Relaxed surfaces of Cu3As (Pm-3m)

Miller indices refer to the conventional cell with roughly a = 3.7 Å. A slab's termination, or an adsorbate's site, needn't be the most stable one. Unless it was free, the lattice is the bulk crystal's, which may come from another functional.

A (111) slab (4 As and 12 Cu atoms), relaxed in r2SCAN:
16
Lattice="5.2412 0 0 2.6206 4.5391 0 0 0 20.5592" pbc="T T F"
As 0 0 6.926
Cu 2.621 0.02 7.135
Cu 1.328 2.259 7.135
Cu 3.913 2.259 7.135
Cu 1.274 0.736 9.185
Cu 3.967 0.736 9.185
Cu 2.621 3.068 9.185
As 5.241 3.026 9.273
As 2.621 1.513 11.286
Cu 5.241 1.471 11.374
Cu 3.895 3.803 11.374
Cu 6.588 3.803 11.374
Cu 3.948 2.28 13.425
Cu 6.534 2.28 13.425
Cu 5.241 4.519 13.425
As 0 0 13.634

A (111) slab with S added as an adsorbate (4 As, 12 Cu and 1 S atoms), relaxed in r2SCAN with the first 8 atoms held:
17
Lattice="5.2412 0 0 2.6206 4.5391 0 0 0 20.5592" pbc="T T F"
As 0 0 5.676
Cu 2.621 0.02 5.885
Cu 1.328 2.259 5.885
Cu 3.913 2.259 5.885
Cu 1.274 0.736 7.935
Cu 3.967 0.736 7.935
Cu 2.621 3.068 7.935
As 5.241 3.026 8.023
As 2.621 1.513 9.959
Cu 5.241 1.504 10.151
Cu 3.924 3.787 10.151
Cu 6.559 3.787 10.151
As 0 0 12.185
Cu 3.991 2.304 12.287
Cu 6.491 2.304 12.287
Cu 5.241 4.469 12.287
S 2.621 1.513 13.834

A (111) slab with S added as an adsorbate (4 As, 12 Cu and 1 S atoms), relaxed in r2SCAN with the first 8 atoms held:
17
Lattice="5.2412 0 0 2.6206 4.5391 0 0 0 20.5592" pbc="T T F"
As 0 0 5.676
Cu 2.621 0.02 5.885
Cu 1.328 2.259 5.885
Cu 3.913 2.259 5.885
Cu 1.274 0.736 7.935
Cu 3.967 0.736 7.935
Cu 2.621 3.068 7.935
As 5.241 3.026 8.023
Cu 5.241 1.495 10.094
Cu 3.916 3.792 10.094
Cu 6.567 3.792 10.094
As 2.621 1.513 10.337
As 0 0 12.184
Cu 2.621 0.022 12.336
Cu 1.329 2.259 12.336
Cu 3.913 2.259 12.336
S 5.242 3.026 13.935
